Relaxed surfaces of MgHf4N5 (I4/m)

Miller indices refer to the conventional cell with roughly a = 7.1 Å, c = 4.5 Å. A slab's termination, or an adsorbate's site, needn't be the most stable one. Unless it was free, the lattice is the bulk crystal's, which may come from another functional.

A (310) slab (20 Hf, 5 Mg and 25 N atoms), relaxed in r2SCAN+rVV10:
50
Lattice="4.4711 0 0 2.2356 11.2231 0 0 0 24.0405" pbc="T T F"
N 4.471 2.233 7.42
N 2.235 0.004 7.517
N 2.235 4.519 7.52
N 4.471 6.735 7.486
Mg 4.471 8.972 7.52
Hf 2.236 2.278 7.627
Hf 2.236 6.745 7.636
N 2.235 8.986 7.57
Hf 2.236 11.219 7.598
Hf 4.471 4.487 7.661
N 2.236 2.283 9.732
N 4.471 0.004 9.763
Hf 4.471 2.248 9.765
Mg 2.236 4.506 9.793
N 4.471 4.508 9.759
N 2.236 6.721 9.761
Hf 4.471 6.76 9.778
Hf 2.236 9.012 9.784
N 4.471 8.967 9.793
Hf 4.471 11.183 9.797
Mg 0 0 12.02
N 2.236 0 12.02
Hf 2.236 2.244 11.966
N 4.471 2.204 12.03
N 2.235 4.467 11.955
Hf 4.471 4.516 12.007
Hf 2.236 6.708 12.033
N 2.236 9.019 12.01
N 4.471 6.756 12.085
Hf 4.471 8.979 12.074
Hf 2.235 0.04 14.244
N 2.236 2.256 14.247
Mg 4.471 6.717 14.247
Hf 4.471 2.211 14.256
Hf 2.236 4.463 14.263
N 4.471 4.503 14.279
N 2.235 6.715 14.281
N 4.471 8.94 14.309
Hf 2.236 8.975 14.275
N 2.235 11.22 14.278
Hf 4.471 0.004 16.442
Hf 4.471 4.478 16.404
Hf 2.236 6.736 16.38
Hf 4.471 8.945 16.413
N 4.471 2.237 16.471
Mg 2.236 2.251 16.521
N 4.471 6.704 16.52
N 4.471 11.219 16.523
N 2.235 4.488 16.555
N 2.236 8.99 16.62

A (001) slab (20 Hf, 5 Mg and 25 N atoms), relaxed in r2SCAN+rVV10:
50
Lattice="7.0981 0 0 0 7.0981 0 0 0 23.9423" pbc="T T F"
Mg 0 0 7.487
N 4.945 0.705 7.466
N 0.705 2.153 7.466
N 3.549 3.549 7.469
N 6.393 4.945 7.466
N 2.153 6.393 7.466
Hf 2.811 1.417 7.607
Hf 5.681 2.811 7.607
Hf 1.417 4.287 7.607
Hf 4.287 5.681 7.607
N 0 0 9.747
N 2.866 1.448 9.713
N 5.65 2.866 9.713
N 1.448 4.232 9.713
N 4.232 5.65 9.713
Hf 5.005 0.711 9.757
Hf 0.711 2.094 9.757
Mg 3.549 3.549 9.765
Hf 6.387 5.005 9.757
Hf 2.094 6.387 9.757
Mg 0 0 11.971
N 4.986 0.678 11.971
Hf 2.789 1.429 11.971
N 0.678 2.112 11.971
Hf 5.669 2.789 11.971
N 3.549 3.549 11.971
Hf 1.429 4.309 11.971
N 6.42 4.986 11.971
Hf 4.309 5.669 11.971
N 2.112 6.42 11.971
N 0 0 14.196
Hf 5.005 0.711 14.186
N 2.866 1.448 14.229
Hf 0.711 2.094 14.186
N 5.65 2.866 14.229
Mg 3.549 3.549 14.177
N 1.448 4.232 14.229
Hf 6.387 5.005 14.186
N 4.232 5.65 14.229
Hf 2.094 6.387 14.186
Hf 2.811 1.417 16.335
Hf 5.681 2.811 16.335
Hf 1.417 4.287 16.335
Hf 4.287 5.681 16.335
Mg 0 0 16.456
N 4.945 0.705 16.476
N 0.705 2.153 16.476
N 3.549 3.549 16.473
N 6.393 4.945 16.476
N 2.153 6.393 16.476

A (100) slab (24 Hf, 6 Mg and 30 N atoms), relaxed in r2SCAN+rVV10:
60
Lattice="4.4711 0 0 0 14.1962 0 0 0 25.6472" pbc="T T F"
Mg 0 13.973 7.545
N 2.236 14.028 7.605
N 0 4.853 8.192
N 0 11.981 8.206
Hf 2.236 12.069 8.334
Hf 2.236 4.887 8.351
N 2.236 9.96 8.942
N 2.236 2.922 8.97
Hf 0 2.908 9.071
Hf 0 9.985 9.078
Hf 2.236 0.786 9.472
N 0 0.707 9.572
N 0 7.883 9.629
Hf 2.236 7.931 9.675
Hf 0 5.794 10.209
N 2.236 5.65 10.316
N 2.236 12.774 10.347
Hf 0 12.82 10.358
N 0 3.557 11.043
Mg 2.236 3.547 11.09
N 0 10.662 11.052
Mg 2.236 10.675 11.099
N 2.236 1.419 11.709
N 2.236 8.537 11.706
Hf 0 1.413 11.784
Hf 0 8.522 11.82
Hf 2.236 6.345 12.427
N 0 6.408 12.474
N 0 13.523 12.522
Hf 2.236 13.467 12.49
N 2.236 4.223 13.125
Hf 0 4.279 13.157
N 2.236 11.337 13.174
Hf 0 11.4 13.22
Hf 2.236 9.223 13.827
N 0 2.13 13.938
Hf 2.236 2.136 13.864
N 0 9.208 13.941
Mg 0 7.07 14.548
Mg 0 0.002 14.557
N 2.236 7.083 14.596
N 2.236 14.189 14.604
Hf 2.236 4.925 15.289
N 0 4.972 15.3
N 0 12.095 15.331
Hf 2.236 11.951 15.439
Hf 0 9.815 15.972
N 2.236 9.862 16.018
N 2.236 2.843 16.075
Hf 0 2.763 16.175
Hf 2.236 0.641 16.576
Hf 2.236 7.76 16.57
N 0 0.627 16.677
N 0 7.785 16.705
Hf 0 5.676 17.314
Hf 0 12.859 17.296
N 2.236 5.764 17.442
N 2.236 12.892 17.455
N 0 3.717 18.043
Mg 2.236 3.772 18.102
